Relaxed structures: Cmcm NbB(010) on Cmcm InBr(010)

2 cells of NbB(010) on 1 of InBr(010), with [10-1] along [100]; the film is strained by +1.1% and −3.0% in the plane and +0.7% along its normal. The learned potential PET-MAD placed the film on the substrate, for up to three pairs of terminations. DFT then relaxed up to 6 Å on each side of the interface, with the rest of the substrate held and the rest of the film rigid, and the same atoms of each slab alone.

The interface (12 B, 8 Br, 8 In and 12 Nb atoms), relaxed in r2SCAN+rVV10:
40
Lattice="4.4992 0 0 0 4.5398 0 0 0 50.4" pbc="T T F"
In 0.002 3.402 7.51
Br 2.249 1.142 8.098
Br 0 3.412 10.501
In 2.25 1.138 11.081
In 2.25 3.405 13.653
Br 0 1.135 14.247
Br 2.25 3.405 16.638
In 0 1.135 17.232
In 0 3.405 19.761
Br 2.25 1.135 20.355
Br 0 3.405 22.746
In 2.25 1.135 23.34
In 2.335 3.404 25.789
Br 0.069 1.197 26.577
Br 2.266 3.407 29.145
In 0.425 1.536 29.468
Nb 3.099 2.067 31.52
Nb 0.938 4.243 31.522
B 3.168 4.314 32.345
B 0.878 2.007 32.363
B 4.267 0.884 33.286
B 2.017 3.154 33.333
Nb 2.012 0.882 34.09
Nb 4.265 3.148 34.091
Nb 4.266 0.883 35.945
Nb 2.016 3.153 35.94
B 2.015 0.882 36.701
B 4.265 3.151 36.701
B 3.14 2.018 37.726
B 0.891 4.288 37.726
Nb 0.89 2.018 38.491
Nb 3.14 4.287 38.491
Nb 3.141 2.014 40.31
Nb 0.891 4.284 40.31
B 0.891 2.015 41.076
B 3.14 4.285 41.076
B 4.263 0.875 42.069
B 2.014 3.145 42.069
Nb 2.013 0.877 42.82
Nb 4.262 3.147 42.82

The strained slab of Cmcm NbB(010) alone (12 B and 12 Nb atoms), relaxed in r2SCAN+rVV10:
24
Lattice="4.4992 0 0 0 4.5398 0 0 0 25.6" pbc="T T F"
Nb 3.222 2.097 7.143
Nb 0.973 4.367 7.143
B 0.973 2.097 7.92
B 3.222 4.367 7.92
B 4.347 0.962 8.87
B 2.098 3.232 8.87
Nb 2.098 0.962 9.671
Nb 4.347 3.232 9.671
Nb 4.347 0.962 11.537
Nb 2.098 3.232 11.537
B 2.098 0.962 12.288
B 4.348 3.232 12.288
B 3.223 2.098 13.313
B 0.973 4.368 13.313
Nb 0.973 2.098 14.078
Nb 3.223 4.368 14.078
Nb 3.223 2.094 15.897
Nb 0.974 4.364 15.897
B 0.974 2.095 16.663
B 3.223 4.365 16.663
B 4.346 0.956 17.656
B 2.097 3.226 17.656
Nb 2.096 0.958 18.407
Nb 4.345 3.227 18.407
